Relaxed structures: P4132 Nb3Al2C(100) on Pbca HfO2(001)

2 cells of Nb3Al2C(100) on 2 of HfO2(001), with [01-1] along [010]; the film is strained by +0.6% and −0.5% in the plane and +0.1% along its normal. The learned potential PET-MAD placed the film on the substrate, for up to three pairs of terminations. DFT then relaxed up to 6 Å on each side of the interface, with the rest of the substrate held and the rest of the film rigid, and the same atoms of each slab alone.

The strained slab of P4132 Nb3Al2C(100) alone (28 Al, 14 C and 42 Nb atoms), relaxed in r2SCAN+rVV10:
84
Lattice="0 9.9676 0 -10.074 0 0 0 0 25.6" pbc="T T F"
Al -0.919 2.355 6.941
Al -5.956 7.339 6.941
Nb -8.447 3.168 7.209
Nb -3.41 8.152 7.209
Nb -6.174 0.257 7.713
Nb -1.137 5.241 7.713
Al -5.569 3.141 7.797
Al -0.531 8.125 7.797
C -9.194 4.927 8.144
C -4.157 9.91 8.144
Nb -9.147 0.716 8.379
Nb -4.11 5.7 8.379
Al -2.888 3.098 8.544
Al -7.925 8.082 8.544
Nb -2.097 0.323 8.802
Nb -7.134 5.307 8.802
Nb -10.004 3.265 9.517
Nb -4.967 8.249 9.517
Al -7.211 2.382 9.606
Al -2.174 7.366 9.606
Nb -4.607 1.155 9.976
C -0.371 1.179 9.99
Nb -9.644 6.138 9.976
C -5.408 6.163 9.99
Al -2.169 4.867 10.39
Al -7.206 9.85 10.39
Nb -5.014 4.046 10.563
Nb -10.051 9.03 10.563
Nb -2.029 1.977 11.215
Nb -7.066 6.96 11.215
Al -7.907 4.19 11.391
Al -2.87 9.174 11.391
Nb -9.153 1.58 11.79
C -4.131 2.398 11.763
Nb -4.116 6.564 11.79
C -9.168 7.382 11.763
Al -0.351 4.186 12.181
Al -5.388 9.17 12.181
Nb -6.235 2.005 12.347
Nb -1.198 6.989 12.347
Nb -3.266 4.038 12.991
Nb -8.303 9.022 12.991
Al -6.094 4.885 13.172
Al -1.057 9.868 13.172
C -7.9 1.145 13.562
Nb -3.675 1.148 13.558
Nb -8.712 6.132 13.558
C -2.863 6.128 13.562
Al -1.053 2.396 13.945
Al -6.09 7.38 13.945
Nb -8.299 3.232 14.115
Nb -3.262 8.216 14.115
Nb -6.235 0.301 14.732
Nb -1.198 5.285 14.732
Al -5.363 3.114 14.946
Al -0.326 8.098 14.946
Nb -9.148 0.693 15.333
C -9.136 4.852 15.297
Nb -4.111 5.676 15.333
C -4.099 9.836 15.297
Al -2.853 3.121 15.718
Al -7.89 8.105 15.718
Nb -1.982 0.341 15.931
Nb -7.019 5.324 15.931
Nb -10.021 3.238 16.537
Nb -4.984 8.222 16.537
Al -7.169 2.402 16.678
Al -2.132 7.386 16.678
Nb -4.561 1.17 16.965
Nb -9.598 6.154 16.965
C -0.344 1.124 17.141
C -5.381 6.108 17.141
Al -2.067 4.85 17.53
Al -7.104 9.834 17.53
Nb -4.943 3.996 17.805
Nb -9.98 8.979 17.805
Nb -2.045 1.892 18.327
Nb -7.082 6.876 18.327
Al -8.034 4.207 18.448
Al -2.997 9.191 18.448
Nb -9.024 1.53 18.578
C -3.993 2.351 18.613
Nb -3.987 6.514 18.578
C -9.03 7.335 18.613
